Relaxed surfaces of Ni2InO4 (Fd-3m)

Miller indices refer to the conventional cell with roughly a = 8.5 Å. A slab's termination, or an adsorbate's site, needn't be the most stable one. Unless it was free, the lattice is the bulk crystal's, which may come from another functional.

A (311) slab with C added as an adsorbate (CIn16Ni32O64, net moment 48 μB), relaxed in r2SCAN with the first 57 atoms held:
113
Lattice="10.399 0 0 3.4663 11.4965 0 0 0 24.5802" pbc="T T F"
Ni 4.499 6.507 6.31
O 5.569 1.815 6.388
O 7.967 9.791 6.408
O 5.421 4.892 6.474
O 6.161 7.323 6.533
O 11.31 7.57 6.586
O 9.633 1.783 6.744
In 7.602 2.262 6.842
O 10.464 4.54 6.821
In 9.406 8.275 6.854
O 12.25 10.557 6.98
Ni 11.159 2.866 7.241
Ni 6.913 5.749 7.228
Ni 11.927 5.775 7.184
Ni 12.814 8.694 7.23
Ni 10.32 0.077 7.31
In 4.424 3.263 7.349
Ni 8.972 11.41 7.259
In 6.24 9.235 7.417
O 1.466 1.128 7.573
O 2.415 3.831 7.568
O 3.211 6.861 7.578
O 4.248 9.856 7.663
O 7.725 4.131 7.775
O 8.496 6.608 7.796
O 9.864 9.859 8.141
O 7.11 0.776 8.199
Ni 9.5 4.926 8.402
Ni 11.414 10.702 8.651
O 4.526 0.221 8.981
O 10.539 3.331 9.078
O 11.299 5.768 9.079
O 6.23 5.91 9.104
O 12.295 9.07 9.111
O 9.561 0.041 9.163
In 2.576 0.814 9.329
O 5.254 3.182 9.29
O 7.061 8.867 9.31
In 4.268 6.5 9.385
Ni 1.703 4.184 9.749
Ni 6.849 4.204 9.724
Ni 7.805 7.068 9.723
Ni 6.036 1.296 9.802
Ni 3.61 9.892 9.766
Ni 8.73 9.926 9.807
In 9.397 1.902 10.028
O 8.497 5.192 10.089
In 11.325 7.554 10.149
O 10.435 10.979 10.28
O 7.499 2.542 10.383
O 2.505 2.59 10.408
O 3.245 5.061 10.431
O 9.387 8.091 10.425
O 4.411 8.204 10.486
O 5.216 10.84 10.506
Ni 4.273 3.404 11.035
Ni 6.126 9.137 11.046
O 5.202 1.721 11.565
O 5.993 4.35 11.613
O 11.378 4.458 11.63
O 7.156 7.479 11.647
O 7.907 9.96 11.677
O 13.3 9.979 11.693
O 10.391 1.529 11.802
In 9.442 5.002 11.939
O 12.272 7.373 12.009
In 11.415 10.632 12.041
Ni 1.607 2.673 12.232
Ni 6.808 2.661 12.32
Ni 8.698 8.364 12.329
Ni 4.385 11.201 12.31
Ni 2.567 5.453 12.351
Ni 3.527 8.325 12.361
In 4.516 0.244 12.745
In 6.117 6.063 12.734
O 3.305 3.609 12.797
O 5.11 9.281 12.791
O 7.786 0.988 12.932
O 4.147 6.646 12.949
O 8.527 3.455 12.977
O 9.494 6.788 12.996
O 10.277 9.212 13.009
Ni 9.406 1.819 13.441
O 2.594 0.297 13.515
Ni 11.288 7.612 13.679
O 10.26 0.256 13.927
O 10.976 2.645 13.921
O 12.168 5.892 14.221
O 2.646 8.414 14.312
O 6.161 2.656 14.408
O 7.147 5.719 14.522
O 7.994 8.786 14.475
In 6.167 9.789 14.531
O 8.978 11.406 14.555
In 4.175 3.323 14.69
Ni 7.045 0.963 14.803
Ni 7.931 3.863 14.844
Ni 3.46 6.691 14.786
Ni 1.426 1.146 14.902
Ni 8.822 6.745 14.875
Ni 9.672 9.675 14.852
O 8.568 1.998 15.105
In 11.334 4.26 15.22
O 10.33 7.965 15.231
In 13.187 10.244 15.254
O 11.178 10.758 15.396
O 9.435 4.959 15.493
O 4.44 5.236 15.49
O 2.422 2.791 15.701
O 4.782 10.61 15.824
Ni 5.939 6.12 15.991
C 6.791 7.178 17.083
O 7.291 7.882 17.835

A (311) slab with C added as an adsorbate (CIn16Ni32O64, net moment 48 μB), relaxed in r2SCAN with the first 57 atoms held:
113
Lattice="10.399 0 0 3.4663 11.4965 0 0 0 24.5802" pbc="T T F"
Ni 4.499 6.507 6.31
O 5.569 1.815 6.388
O 7.967 9.791 6.408
O 5.421 4.892 6.474
O 6.161 7.323 6.533
O 11.31 7.57 6.586
O 9.633 1.783 6.744
In 7.602 2.262 6.842
O 10.464 4.54 6.821
In 9.406 8.275 6.854
O 12.25 10.557 6.98
Ni 11.159 2.866 7.241
Ni 6.913 5.749 7.228
Ni 11.927 5.775 7.184
Ni 12.814 8.694 7.23
Ni 10.32 0.077 7.31
In 4.424 3.263 7.349
Ni 8.972 11.41 7.259
In 6.24 9.235 7.417
O 1.466 1.128 7.573
O 2.415 3.831 7.568
O 3.211 6.861 7.578
O 4.248 9.856 7.663
O 7.725 4.131 7.775
O 8.496 6.608 7.796
O 9.864 9.859 8.141
O 7.11 0.776 8.199
Ni 9.5 4.926 8.402
Ni 11.414 10.702 8.651
O 4.526 0.221 8.981
O 10.539 3.331 9.078
O 11.299 5.768 9.079
O 6.23 5.91 9.104
O 12.295 9.07 9.111
O 9.561 0.041 9.163
In 2.576 0.814 9.329
O 5.254 3.182 9.29
O 7.061 8.867 9.31
In 4.268 6.5 9.385
Ni 1.703 4.184 9.749
Ni 6.849 4.204 9.724
Ni 7.805 7.068 9.723
Ni 6.036 1.296 9.802
Ni 3.61 9.892 9.766
Ni 8.73 9.926 9.807
In 9.397 1.902 10.028
O 8.497 5.192 10.089
In 11.325 7.554 10.149
O 10.435 10.979 10.28
O 7.499 2.542 10.383
O 2.505 2.59 10.408
O 3.245 5.061 10.431
O 9.387 8.091 10.425
O 4.411 8.204 10.486
O 5.216 10.84 10.506
Ni 4.273 3.404 11.035
Ni 6.126 9.137 11.046
O 5.177 1.698 11.565
O 5.978 4.319 11.58
O 11.405 4.459 11.662
O 7.156 7.475 11.669
O 7.906 9.944 11.715
O 13.278 10.012 11.684
O 10.363 1.568 11.801
In 9.456 4.964 11.938
O 12.25 7.376 12.025
In 11.365 10.605 12.061
Ni 1.671 2.623 12.283
Ni 6.789 2.633 12.311
Ni 8.735 8.326 12.275
Ni 4.343 11.261 12.262
Ni 2.586 5.487 12.365
Ni 3.518 8.362 12.357
In 6.081 6.026 12.666
In 4.35 0.257 12.768
O 3.344 3.687 12.782
O 5.132 9.4 12.814
O 7.766 0.97 12.937
O 8.509 3.434 12.975
O 4.143 6.681 12.984
O 9.464 6.766 13.02
O 10.239 9.179 13.072
O 2.385 0.786 13.16
Ni 9.384 1.814 13.433
Ni 11.267 7.592 13.711
O 10.221 0.241 13.88
O 10.935 2.689 13.935
O 1.907 5.952 14.304
O 6.167 2.684 14.39
O 7.188 5.508 14.389
O 2.626 8.498 14.377
O 8.886 11.459 14.523
In 4.223 3.44 14.676
Ni 6.97 0.981 14.798
In 5.534 9.573 14.798
Ni 1.395 1.198 14.866
Ni 7.948 3.749 14.867
Ni 3.48 6.857 14.874
Ni 9.666 9.681 14.929
Ni 8.926 6.53 14.972
O 8.551 1.929 15.115
In 11.433 4.256 15.251
O 10.316 7.833 15.275
O 7.604 8.892 15.352
In 13.033 10.417 15.356
O 4.481 5.367 15.457
C 7.627 7.664 15.531
O 11.08 10.867 15.53
O 9.507 4.797 15.581
Ni 6.133 6.448 15.64
O 4.898 7.782 15.632
O 2.495 2.809 15.669
O 4.609 10.933 15.977

A (311) slab with C added as an adsorbate (CIn16Ni32O64, net moment 46 μB), relaxed in r2SCAN with the first 57 atoms held:
113
Lattice="10.399 0 0 3.4663 11.4965 0 0 0 24.5802" pbc="T T F"
Ni 4.499 6.507 6.31
O 5.569 1.815 6.388
O 7.967 9.791 6.408
O 5.421 4.892 6.474
O 6.161 7.323 6.533
O 11.31 7.57 6.586
O 9.633 1.783 6.744
In 7.602 2.262 6.842
O 10.464 4.54 6.821
In 9.406 8.275 6.854
O 12.25 10.557 6.98
Ni 11.159 2.866 7.241
Ni 6.913 5.749 7.228
Ni 11.927 5.775 7.184
Ni 12.814 8.694 7.23
Ni 10.32 0.077 7.31
In 4.424 3.263 7.349
Ni 8.972 11.41 7.259
In 6.24 9.235 7.417
O 1.466 1.128 7.573
O 2.415 3.831 7.568
O 3.211 6.861 7.578
O 4.248 9.856 7.663
O 7.725 4.131 7.775
O 8.496 6.608 7.796
O 9.864 9.859 8.141
O 7.11 0.776 8.199
Ni 9.5 4.926 8.402
Ni 11.414 10.702 8.651
O 4.526 0.221 8.981
O 10.539 3.331 9.078
O 11.299 5.768 9.079
O 6.23 5.91 9.104
O 12.295 9.07 9.111
O 9.561 0.041 9.163
In 2.576 0.814 9.329
O 5.254 3.182 9.29
O 7.061 8.867 9.31
In 4.268 6.5 9.385
Ni 1.703 4.184 9.749
Ni 6.849 4.204 9.724
Ni 7.805 7.068 9.723
Ni 6.036 1.296 9.802
Ni 3.61 9.892 9.766
Ni 8.73 9.926 9.807
In 9.397 1.902 10.028
O 8.497 5.192 10.089
In 11.325 7.554 10.149
O 10.435 10.979 10.28
O 7.499 2.542 10.383
O 2.505 2.59 10.408
O 3.245 5.061 10.431
O 9.387 8.091 10.425
O 4.411 8.204 10.486
O 5.216 10.84 10.506
Ni 4.273 3.404 11.035
Ni 6.126 9.137 11.046
O 5.187 1.699 11.577
O 5.985 4.335 11.593
O 7.157 7.49 11.636
O 11.398 4.446 11.659
O 7.9 9.953 11.669
O 13.304 9.999 11.698
O 10.348 1.563 11.813
In 9.459 4.983 11.948
O 12.294 7.362 11.997
In 11.411 10.653 12.047
Ni 1.663 2.609 12.271
Ni 6.792 2.65 12.311
Ni 8.707 8.365 12.324
Ni 4.366 11.243 12.286
Ni 2.581 5.47 12.352
Ni 3.547 8.339 12.355
In 4.355 0.224 12.75
In 6.094 6.066 12.655
O 3.327 3.667 12.766
O 5.15 9.345 12.789
O 7.773 1.01 12.924
O 4.143 6.628 12.949
O 8.492 3.486 13.021
O 9.519 6.792 12.978
O 10.283 9.214 12.998
O 2.41 0.826 13.1
Ni 9.378 1.847 13.45
Ni 11.314 7.627 13.677
O 10.213 0.268 13.895
O 10.939 2.664 13.948
O 1.907 5.952 14.29
O 2.711 8.398 14.323
O 6.152 2.672 14.373
O 7.183 5.761 14.427
O 8.01 8.718 14.484
O 8.942 11.416 14.504
In 4.149 3.256 14.642
In 5.973 9.194 14.739
Ni 7.013 0.97 14.774
Ni 1.432 1.108 14.824
Ni 3.531 6.76 14.842
Ni 9.652 9.682 14.832
Ni 7.907 3.874 14.904
Ni 8.855 6.794 14.858
O 8.529 2.001 15.124
In 11.408 4.265 15.196
O 10.35 8.003 15.242
In 13.2 10.267 15.245
O 11.169 10.763 15.341
O 9.502 5 15.38
O 4.223 5.171 15.494
O 5.097 7.493 15.552
O 2.43 2.73 15.67
O 4.84 10.676 15.677
Ni 5.947 5.764 15.911
C 7.096 4.597 16.31

A (311) slab with C added as an adsorbate (CIn16Ni32O64, net moment 48 μB), relaxed in r2SCAN with the first 57 atoms held:
113
Lattice="10.399 0 0 3.4663 11.4965 0 0 0 24.5802" pbc="T T F"
Ni 4.499 6.507 6.31
O 5.569 1.815 6.388
O 7.967 9.791 6.408
O 5.421 4.892 6.474
O 6.161 7.323 6.533
O 11.31 7.57 6.586
O 9.633 1.783 6.744
In 7.602 2.262 6.842
O 10.464 4.54 6.821
In 9.406 8.275 6.854
O 12.25 10.557 6.98
Ni 11.159 2.866 7.241
Ni 6.913 5.749 7.228
Ni 11.927 5.775 7.184
Ni 12.814 8.694 7.23
Ni 10.32 0.077 7.31
In 4.424 3.263 7.349
Ni 8.972 11.41 7.259
In 6.24 9.235 7.417
O 1.466 1.128 7.573
O 2.415 3.831 7.568
O 3.211 6.861 7.578
O 4.248 9.856 7.663
O 7.725 4.131 7.775
O 8.496 6.608 7.796
O 9.864 9.859 8.141
O 7.11 0.776 8.199
Ni 9.5 4.926 8.402
Ni 11.414 10.702 8.651
O 4.526 0.221 8.981
O 10.539 3.331 9.078
O 11.299 5.768 9.079
O 6.23 5.91 9.104
O 12.295 9.07 9.111
O 9.561 0.041 9.163
In 2.576 0.814 9.329
O 5.254 3.182 9.29
O 7.061 8.867 9.31
In 4.268 6.5 9.385
Ni 1.703 4.184 9.749
Ni 6.849 4.204 9.724
Ni 7.805 7.068 9.723
Ni 6.036 1.296 9.802
Ni 3.61 9.892 9.766
Ni 8.73 9.926 9.807
In 9.397 1.902 10.028
O 8.497 5.192 10.089
In 11.325 7.554 10.149
O 10.435 10.979 10.28
O 7.499 2.542 10.383
O 2.505 2.59 10.408
O 3.245 5.061 10.431
O 9.387 8.091 10.425
O 4.411 8.204 10.486
O 5.216 10.84 10.506
Ni 4.273 3.404 11.035
Ni 6.126 9.137 11.046
O 5.181 1.726 11.558
O 5.98 4.345 11.587
O 7.146 7.488 11.637
O 11.406 4.457 11.656
O 7.908 9.965 11.677
O 13.273 9.988 11.694
O 10.371 1.552 11.782
In 9.473 5.018 11.949
O 12.334 7.355 11.945
In 11.361 10.605 12.081
Ni 1.669 2.613 12.261
Ni 6.798 2.659 12.3
Ni 4.344 11.237 12.264
Ni 2.597 5.475 12.358
Ni 3.532 8.34 12.354
Ni 8.679 8.361 12.368
In 4.335 0.259 12.733
O 3.361 3.652 12.749
In 6.119 6.054 12.691
O 5.11 9.356 12.782
O 7.773 1.002 12.902
O 8.517 3.462 12.935
O 4.163 6.66 12.991
O 2.378 0.815 13.058
O 9.475 6.771 13.078
O 10.257 9.18 13.101
Ni 9.393 1.834 13.405
Ni 11.271 7.522 13.656
O 10.218 0.259 13.858
O 10.95 2.659 13.915
O 1.913 5.898 14.298
O 6.21 2.76 14.397
O 2.596 8.39 14.389
O 7.936 8.71 14.434
O 5.416 0.114 14.504
O 7.197 5.676 14.465
In 4.196 3.312 14.654
In 5.939 9.258 14.724
Ni 7.021 1.037 14.768
Ni 1.433 1.105 14.8
Ni 7.994 3.862 14.811
Ni 9.542 9.805 14.805
Ni 3.485 6.781 14.874
Ni 8.865 6.823 15.005
O 8.582 2.015 15.079
In 11.417 4.222 15.209
In 13.158 10.301 15.243
O 9.508 4.924 15.423
O 11.151 10.833 15.37
O 4.282 5.217 15.536
O 2.466 2.722 15.639
O 4.965 7.643 15.63
O 4.81 10.721 15.678
Ni 5.95 6.061 15.759
C 9.374 7.384 16.6
O 9.756 7.603 17.658
